Relaxed structures: amorphous Ga30Si11Te59

A learned potential made each cell by melting and quenching, and DFT then relaxed it at 0 K.

A cell of the glass, with its volume free (Ga30Si11Te59), relaxed in r2SCAN+rVV10:
100
Lattice="14.936 0 0 0 14.936 0 0 0 14.936" pbc="T T T"
Te 1.911 3.925 0.137
Ga 9.193 5.477 0.244
Te 14.806 8.416 0.519
Ga 12.799 6.651 0.654
Ga 12.292 12.995 0.76
Te 10.429 7.745 0.908
Te 6.766 5.871 0.99
Te 8.634 12.349 1.049
Te 10.603 3.47 1.069
Si 10.307 14.332 1.054
Te 5.559 1.746 1.61
Te 2.668 10.951 1.574
Te 13.534 1.457 1.742
Ga 3.144 2.314 1.934
Si 3.896 8.699 1.925
Ga 0.166 14.247 1.963
Ga 0.219 3.533 2.144
Ga 0.18 10.277 2.41
Ga 6.823 3.796 2.527
Ga 0.408 7.153 2.831
Te 2.579 14.702 2.769
Si 9.018 2.918 2.932
Ga 9.303 0.533 2.995
Te 13.453 5.356 2.962
Te 13.591 12.337 3.023
Te 2.939 6.715 3.134
Te 5.728 9.459 3.613
Te 7.2 13.95 3.644
Te 2.085 3.443 4.116
Te 9.939 10.418 4.29
Te 9.585 6.647 4.585
Te 14.474 8.86 4.65
Te 11.089 14.549 4.748
Si 9.549 4.119 4.847
Ga 6.939 7.232 4.76
Te 5.803 4.773 4.926
Ga 9.109 12.772 5.011
Ga 1.933 0.965 5.16
Te 1.966 11.806 5.355
Te 14.42 1.176 5.829
Ga 3.949 10.178 5.871
Te 11.61 3.57 6.1
Si 7.789 3.802 6.326
Ga 10.384 1.323 6.636
Te 7.708 1.327 6.681
Te 12.889 11.985 6.69
Ga 0.788 7.735 6.755
Te 3.409 7.774 6.823
Ga 9.308 9.962 6.775
Te 0.092 5.258 6.944
Te 7.076 8.451 7.095
Te 3.596 0.5 7.211
Ga 9.242 6.853 7.395
Te 8.566 12.411 7.647
Ga 2.626 12.952 7.597
Ga 13.839 14.344 7.58
Te 3.938 4.342 8.243
Te 4.684 11.334 8.269
Te 10.811 8.596 8.408
Ga 11.031 12.783 8.466
Te 8.246 4.772 8.561
Te 11.614 0.412 8.817
Te 14.57 8.778 8.955
Ga 13.968 11.348 9.002
Ga 3.772 8.955 9.238
Ga 2.96 2.239 9.344
Te 0.701 13.389 9.389
Ga 14.843 5.025 9.562
Te 12.215 4.88 9.737
Te 0.507 2.518 10.449
Te 6.032 0.069 10.486
Si 1.693 8.742 10.45
Ga 4.094 5.466 10.556
Te 11.937 11.616 10.587
Te 5.476 7.668 10.722
Si 4.226 1.661 11.32
Te 1.515 6.322 11.31
Si 11.898 5.742 12.036
Te 9.306 13.503 12.013
Te 12.363 8.203 12.106
Te 1.044 10.395 12.222
Te 4.907 3.824 12.437
Te 12.192 1.402 12.49
Te 9.337 5.576 12.464
Te 4.512 11.963 12.453
Si 7.157 14.743 12.694
Te 8.045 9.687 12.781
Te 2.884 0.312 12.988
Ga 1.098 2.185 13.153
Ga 10.018 8.077 13.192
Te 8.017 1.924 13.669
Si 9.404 11.549 13.702
Ga 3.119 10.232 13.839
Ga 10.183 0.487 13.856
Te 13.336 4.782 13.861
Si 14.036 1.156 14.107
Te 11.736 10.888 14.284
Te 14.628 13.593 14.341
Te 5.846 13.327 14.424
Te 4.459 8.115 14.479

A cell of the glass, with its volume free (Ga30Si11Te59), relaxed in r2SCAN+rVV10:
100
Lattice="14.9468 0 0 0 14.9468 0 0 0 14.9468" pbc="T T T"
Te 10.597 9.572 0.158
Te 0.452 11.731 0.234
Te 5.796 8.825 0.506
Te 4.411 4.751 0.593
Ga 12.525 7.832 0.647
Te 2.417 0.732 1.164
Te 11.692 5.418 1.19
Si 2.331 10.658 1.582
Te 10.662 13.582 1.636
Ga 1.502 8.452 1.703
Te 7.278 11.841 1.703
Te 0.546 4.611 1.81
Si 11.465 11.226 1.818
Ga 4.339 13.755 1.888
Ga 13.796 11.164 2.384
Te 6.763 14.463 2.429
Si 2.879 4.888 2.584
Te 7.306 6.367 2.753
Te 14.069 8.524 2.803
Si 5.59 8.124 2.948
Te 3.125 7.358 3.508
Te 3.267 11.896 3.488
Te 5.475 2.501 3.556
Te 12.857 1.891 3.667
Te 9.117 1.881 3.779
Te 10.738 9.846 3.898
Ga 8.423 11.21 3.943
Ga 14.804 3.436 4.079
Te 13.742 12.97 4.385
Si 3.486 3.639 4.547
Ga 11.03 3.341 4.728
Te 10.669 5.898 4.689
Te 2.257 0.07 4.828
Te 6.799 9.274 5.009
Si 7.404 3.083 5.09
Ga 8.139 5.408 5.107
Si 1.637 2.455 5.339
Te 9.517 13.175 5.432
Te 14.314 5.711 5.534
Ga 11.745 11.592 5.643
Si 0.523 13.819 6.234
Te 4.084 5.349 6.347
Te 5.546 13.279 6.344
Ga 5.661 10.715 6.904
Ga 1.52 5.857 7.142
Te 7.038 2.134 7.394
Te 11.194 2.887 7.395
Te 1.498 8.47 7.428
Te 7.687 6.274 7.61
Ga 7.997 13.045 7.576
Ga 1.104 2.116 7.658
Ga 13.122 4.705 7.695
Te 1.702 12.135 7.719
Te 14.145 0.312 7.806
Te 12.776 10.604 7.763
Te 4.15 8.869 8.117
Ga 5.932 4.347 8.186
Ga 3.757 13.655 8.288
Te 7.843 10.494 8.5
Ga 9.684 4.785 8.557
Te 11.568 6.698 8.571
Te 3.467 1.313 8.782
Te 0.467 4.296 9.082
Te 11.194 12.545 9.086
Te 8.549 14.53 9.654
Te 4.835 4.832 10.448
Ga 4.059 10.237 10.419
Ga 7.547 12.304 10.534
Te 8.994 3.279 10.638
Te 4.887 12.728 10.58
Te 12.87 1.981 10.655
Ga 11.715 7.137 11.146
Ga 3.022 1.296 11.383
Te 13.082 9.395 11.37
Te 1.66 10.37 11.358
Ga 11.305 11.43 11.445
Ga 6.62 3.666 11.931
Te 5.204 8.518 12.027
Te 1.07 14.45 11.979
Te 13.585 5.558 12.261
Te 9.541 7.148 12.433
Ga 14.698 1.839 12.504
Te 1.849 3.426 12.497
Ga 11.705 0.689 12.603
Te 8.832 11.226 12.637
Te 5.264 1.295 12.787
Ga 9.741 4.573 12.873
Si 3.029 9.229 13.089
Te 12.539 13.105 13.095
Te 9.201 0.658 13.205
Ga 13.885 7.902 13.59
Si 11.968 4.333 13.875
Ga 10.019 13.3 14.049
Te 1.599 7.388 14.211
Te 7.587 4.166 14.274
Te 4.535 12.786 14.298
Ga 2.017 13.789 14.322
Ga 3.536 2.533 14.446
Te 13.068 2.038 14.599
Si 3.894 10.397 14.894

A cell of the glass, with its volume free (Ga30Si11Te59), relaxed in r2SCAN+rVV10:
100
Lattice="14.9183 0 0 0 14.9183 0 0 0 14.9183" pbc="T T T"
Te 12.492 6.584 0.109
Te 13.897 2.588 0.42
Ga 11.774 4.029 0.359
Te 1.944 9.828 0.54
Te 11.748 14.663 0.585
Si 0.563 11.906 0.847
Si 2.754 3.769 0.949
Te 1.983 6.226 0.927
Te 13.185 10.794 0.963
Si 5.107 3.66 1.123
Te 9.218 11.657 1.439
Si 9.487 14.184 1.405
Te 4.704 13.015 1.737
Te 9.616 3.837 1.845
Te 5.923 5.794 2.118
Te 6.205 9.181 2.1
Ga 3.879 10.444 2.081
Te 5.962 1.766 2.522
Ga 6.857 11.7 2.619
Te 1.739 2.517 2.88
Te 10.397 8.377 3.162
Te 0.701 12.96 3.187
Te 13.696 5.592 3.432
Ga 13.728 11.024 3.472
Te 8.924 14.792 3.741
Ga 10.353 2.052 3.759
Te 12.835 1.425 3.943
Ga 9.935 10.748 3.995
Ga 3.33 12.899 4.041
Ga 3.916 1.901 4.116
Ga 4.968 5.697 4.523
Ga 12.343 7.427 4.653
Te 2.543 6.49 4.829
Ga 5.95 9.42 4.797
Te 3.41 10.318 4.769
Te 11.883 12.286 4.977
Ga 13.358 3.683 5.108
Te 14.459 9.084 5.074
Te 7.564 11.522 5.199
Te 9.259 3.524 5.621
Te 3.621 14.794 5.708
Te 6.87 7.153 5.763
Te 5.206 3.497 5.941
Si 11.439 4.368 6.466
Te 0.649 2.856 6.622
Ga 13.457 10.884 6.738
Te 11.168 6.799 6.922
Te 7.295 0.7 7.034
Ga 2.044 5.186 7.008
Te 0.658 12.577 6.966
Te 11.723 0.058 7.546
Si 4.194 4.721 8.105
Ga 6.203 6.165 8.212
Te 0.07 6.503 8.275
Te 2.968 8.947 8.256
Ga 9.273 14.677 8.449
Ga 14.183 3.959 8.534
Te 4.559 12.79 8.588
Ga 2.299 11.362 8.738
Te 11.658 3.309 8.75
Te 12.612 9.78 8.877
Si 7.178 2.343 8.954
Te 8.909 12.079 8.992
Te 8.179 4.656 9.075
Ga 14.826 13.429 9.353
Te 6.699 8.359 9.637
Si 12.542 13.889 9.675
Ga 3.784 0.127 9.79
Te 4.764 2.697 9.765
Ga 11.405 11.787 9.962
Te 1.253 0.664 10.245
Ga 4.174 8.431 10.538
Te 8.898 1.328 10.584
Ga 0.96 6.333 10.804
Te 10.775 7.309 10.78
Te 0.959 11.608 11.049
Te 3.518 5.946 11.098
Ga 5.313 12.137 11.093
Te 14.193 4.286 11.239
Si 7.687 12.483 11.208
Ga 8.414 7.914 11.623
Te 12.782 0.393 11.715
Ga 1.88 13.803 12.216
Te 4.481 14.395 12.307
Ga 8.739 14.277 12.412
Te 0.123 8.087 12.54
Te 4.404 10.152 12.475
Te 11.193 11.175 12.56
Te 8.421 10.553 12.69
Te 10.536 3.492 12.936
Ga 10.562 6.199 13.094
Ga 11.042 13.925 13.082
Te 2.38 2.808 13.527
Si 0.134 3.897 13.577
Te 6.092 3.605 13.72
Te 8.283 7.021 14.05
Si 0.039 6.18 14.195
Ga 8.472 2.884 14.527
Te 0.966 14.119 14.616
Te 7.683 0.229 14.711

A cell of the glass, with its volume free (Ga30Si11Te59), relaxed in r2SCAN+rVV10:
100
Lattice="14.9361 0 0 0 14.9361 0 0 0 14.9361" pbc="T T T"
Ga 12.5 14.286 0.329
Te 7.5 9.84 0.506
Ga 5.161 3.416 0.599
Ga 8.471 0.875 0.898
Ga 8.674 12.169 0.907
Te 14.574 1.136 0.954
Te 6.74 13.875 1
Te 3.828 1.204 1.107
Te 3.806 8.913 1.312
Te 7.657 3.327 1.499
Ga 1.7 10.578 1.7
Te 2.638 12.982 1.883
Te 10.921 5.044 1.975
Te 4.006 5.28 1.993
Te 10.862 0.707 2.06
Te 11.65 9.137 2.081
Te 14.796 6.359 2.361
Te 13.472 12.739 2.501
Si 0.597 14.304 2.512
Ga 6.05 9.651 2.797
Si 12.375 6.842 2.902
Si 3.45 1.623 3.628
Te 9.277 11.974 3.583
Si 9.806 9.434 3.804
Ga 11.397 13.745 3.929
Te 7.764 7.956 3.951
Si 3.583 3.962 4.078
Te 0.814 10.264 4.197
Ga 0.976 7.603 4.337
Si 1.384 0.6 4.373
Te 5.37 11.504 4.51
Te 5.45 0.4 4.583
Te 14.662 2.493 4.646
Te 3.671 7.558 4.728
Ga 3.309 10.169 5.184
Te 11.698 6.511 5.315
Te 9.369 2.094 5.4
Te 5.694 4.59 5.429
Ga 1.574 4.122 5.498
Ga 6.861 2.23 5.843
Si 10.96 8.873 5.77
Te 1.927 13.87 6.164
Te 12.325 14.472 6.242
Te 12.742 10.532 6.368
Te 0.431 6.292 6.632
Ga 3.967 0.484 7.099
Te 8.204 13.344 7.148
Ga 2.79 7.329 7.219
Te 2.347 2.841 7.677
Te 2.31 9.942 7.728
Ga 4.6 3.985 7.792
Ga 9.872 2.724 7.864
Te 12.262 3.931 7.976
Te 9.774 8.619 8.001
Ga 10.564 13.877 8.074
Te 6.236 2.03 8.472
Si 11.875 9.837 8.651
Te 6.361 9.969 8.686
Te 8.024 4.313 8.825
Te 14.676 0.553 8.92
Te 4.615 6.433 8.883
Ga 6.827 12.597 9.17
Te 4.511 13.86 9.519
Si 4.004 9.964 9.627
Te 9.95 0.878 9.808
Si 13.537 2.635 9.764
Te 11.742 12.135 9.835
Te 13.746 8.673 9.875
Te 10.78 5.053 10.44
Te 0.063 4.583 10.6
Te 0.931 11.989 10.708
Si 3.499 11.944 10.762
Ga 3.721 7.969 10.918
Ga 12.932 6.43 10.969
Ga 7.394 9.657 11.192
Ga 12.001 1.756 11.367
Ga 0.349 14.628 11.359
Te 9.844 8.981 11.673
Te 7.532 12.339 11.758
Ga 10.095 11.557 11.884
Te 2.468 0.824 12.258
Te 1.69 7.885 12.444
Te 5.84 7.961 12.516
Te 12.911 14.354 12.484
Te 5.419 3.532 12.948
Te 9.112 5.647 12.893
Ga 1.463 10.443 12.914
Ga 6.068 0.176 13.002
Ga 14.354 4.483 13.205
Te 8.953 1.028 13.268
Te 3.743 11.931 13.36
Te 13.174 6.906 13.598
Ga 7.921 3.428 13.684
Te 12.272 2.919 13.758
Ga 5.16 9.884 14.2
Ga 11.241 5.32 14.366
Te 10.876 12.065 14.417
Ga 1.72 1.921 14.468
Te 1.571 4.475 14.543
Te 14.752 10.485 14.866

A cell of the glass, with its volume free (Ga30Si11Te59), relaxed in r2SCAN+rVV10:
100
Lattice="14.8286 0 0 0 14.8286 0 0 0 14.8286" pbc="T T T"
Te 7.654 4.633 0.335
Ga 9.635 6.422 0.347
Te 1.438 12.628 0.271
Ga 14.799 0.038 0.71
Te 12.688 3.752 0.664
Te 12.267 14.374 0.762
Te 3.464 4.665 0.961
Te 5.249 12.647 1.293
Ga 5.802 0.481 1.617
Ga 14.677 5.45 1.585
Te 9.651 12.289 1.815
Ga 5.697 5.637 1.879
Si 11.305 5.559 1.904
Te 5.167 8.163 2.063
Te 1.445 8.975 2.058
Si 7.412 9.178 2.052
Ga 13.651 9.266 2.073
Te 8.366 0.876 2.223
Si 7.317 11.528 2.376
Ga 8.261 3.491 2.713
Ga 1.05 11.574 2.688
Si 1.803 4.581 2.836
Te 12.994 6.968 3.207
Te 0.329 0.28 3.282
Te 13.28 11.546 3.415
Te 9.07 8.067 3.514
Si 10.372 4.253 3.632
Ga 1.912 2.282 3.67
Ga 4.413 13.436 3.814
Te 4.52 1.247 3.881
Te 11.851 2.222 4.156
Te 6.277 4.465 4.17
Si 2.583 12.084 4.501
Ga 8.252 14.564 4.619
Ga 1.758 8.595 4.683
Te 6.754 12.365 4.787
Te 2.611 6.035 4.874
Ga 7.773 6.43 5.112
Te 3.838 10.091 5.272
Te 10.602 13.547 5.255
Te 10.011 5.355 5.817
Ga 13.94 11.231 6.022
Te 1.039 13.228 6.216
Te 1.249 2.464 6.276
Ga 13.412 2.846 6.341
Ga 10.645 1.116 6.364
Te 7.966 1.622 6.48
Te 14.787 8.859 6.489
Te 13.339 5.43 6.726
Ga 1.146 5.05 6.924
Te 9.132 9.869 6.895
Te 6.534 7.338 7.138
Ga 10.315 12.043 7.448
Te 4.977 13.439 7.898
Te 4.813 4.526 8.038
Te 12.371 1.396 8.218
Te 12.745 11.979 8.223
Ga 6.997 0.126 8.53
Te 1.515 11.975 8.74
Te 3.982 8.838 8.97
Te 9.736 4.344 9.118
Ga 8.207 6.632 9.097
Si 9.609 8.651 9.078
Ga 12.113 5.627 9.191
Te 9.284 13.822 9.31
Te 1.295 5.787 9.392
Si 3.732 6.38 9.424
Te 12.074 8.251 9.51
Si 3.039 13.859 9.459
Te 1.784 1.297 9.623
Ga 3.996 2.892 9.908
Te 6.4 1.75 10.502
Te 7.994 9.787 10.745
Te 13.265 3.892 11.017
Si 8.652 12.155 11.139
Ga 3.164 9.424 11.376
Te 0.65 10.016 11.362
Si 4.677 6.036 11.513
Te 7.157 6.174 11.51
Ga 10.652 3.675 11.567
Te 13.944 13.716 11.699
Te 3.375 13.476 11.956
Ga 1.269 0.407 12.119
Te 3.527 3.929 12.248
Te 10.879 11.96 12.317
Ga 5.639 0.113 12.425
Te 9.841 1.462 12.644
Te 10.66 6.163 12.735
Te 7.228 12.971 13.048
Te 5.027 10.038 13.084
Ga 11.772 14.55 13.086
Ga 13.09 5.294 13.296
Te 3.687 7.572 13.308
Ga 14.641 11.569 13.303
Te 0.914 1.988 14.103
Te 0.28 6.63 14.122
Te 5.06 1.721 14.37
Te 12.814 9.739 14.437
Te 8.475 8.827 14.532
Ga 10.356 10.754 14.669

A cell of the glass, with its volume free (Ga30Si11Te59), relaxed in r2SCAN+rVV10:
100
Lattice="14.7928 0 0 0 14.7928 0 0 0 14.7928" pbc="T T T"
Ga 9.817 13.592 0.304
Ga 13.874 2.28 0.42
Te 13.312 14.497 0.549
Te 13.912 10.641 0.725
Ga 8.036 7.046 0.83
Ga 0.63 12.787 0.759
Te 8.762 1.024 0.851
Te 3.734 5.207 0.91
Te 10.82 7.352 0.856
Te 4.702 12.282 1.002
Ga 5.644 3.485 1.111
Si 11.274 4.964 1.576
Te 9.873 11.449 1.643
Te 0.301 6.424 2.104
Si 2.549 13.12 2.138
Te 2.493 0.817 2.331
Ga 0.189 9 2.622
Te 9.233 4.199 2.925
Te 14.153 2.708 2.977
Si 13.177 4.996 2.956
Ga 8.088 6.633 3.197
Te 2.654 9.486 3.281
Ga 8.153 11.936 3.534
Te 6.254 2.885 3.612
Te 6.548 14.034 3.581
Te 6.3 10.018 3.738
Si 2.7 11.881 4.094
Te 3.492 5.874 4.257
Te 12.754 13.154 4.396
Te 10.315 1.181 4.548
Te 9.687 8.113 4.702
Te 13.399 9.132 4.812
Ga 4.987 12.152 4.8
Ga 4.294 3.436 5.28
Te 12.375 5.395 5.294
Te 6.437 6.355 5.302
Ga 10.34 3.713 5.385
Si 7.434 8.684 5.594
Ga 8.188 14.737 5.584
Si 13.844 11.456 5.828
Te 3.083 1.238 5.969
Si 1.366 11.774 6.022
Te 9.247 12.247 6.006
Te 1.282 5.706 6.1
Ga 12.125 0.182 6.203
Ga 0.143 8.045 6.778
Te 13.874 1.955 6.868
Te 2.094 9.706 7.424
Te 4.974 12.272 7.363
Te 6.958 0.694 7.71
Te 9.503 4.296 7.749
Si 7.36 11.676 7.715
Si 7.673 9.382 7.833
Te 4.929 4.208 7.858
Te 1.454 13.503 7.878
Te 12.871 11.277 8.134
Te 10.093 8.885 8.206
Ga 3.54 1.979 8.445
Ga 2.597 5.415 8.468
Te 13.456 6.976 8.622
Te 10.864 14.698 8.612
Ga 9.049 1.899 8.676
Ga 0.529 11.296 9.002
Te 5.969 8.04 9.113
Ga 12.842 1.495 9.216
Te 1.312 3.222 9.242
Te 7.878 12.855 9.847
Te 2.625 7.316 10.212
Te 4.331 0.419 10.348
Ga 0.065 7.607 10.703
Te 12.525 3.554 10.778
Ga 9.778 8.871 10.768
Te 14.454 14.788 10.793
Te 4.302 11.54 11.128
Si 5.664 9.462 11.196
Te 8.315 2.614 11.269
Te 0.659 10.207 11.356
Ga 0.041 2.548 11.49
Te 4.311 4.406 11.567
Te 9.734 6.419 11.582
Te 7.919 10.626 11.639
Ga 5.6 2.169 11.808
Te 10.466 13.96 12.555
Te 11.273 9.906 12.755
Ga 13.519 11.221 12.789
Ga 13.123 13.657 12.828
Te 14.165 6.564 12.974
Ga 11.677 7.288 13.059
Si 5.219 8.228 13.21
Te 1.828 13.434 13.244
Ga 9.77 1.669 13.316
Ga 5.249 5.83 13.498
Ga 3.545 11.354 13.63
Te 1.209 3.02 13.79
Te 11.713 3.621 14.149
Te 2.911 8.822 14.058
Te 5.342 1.248 14.312
Te 7.537 4.745 14.377
Ga 2.718 0.872 14.503
Te 7.077 9.23 14.618
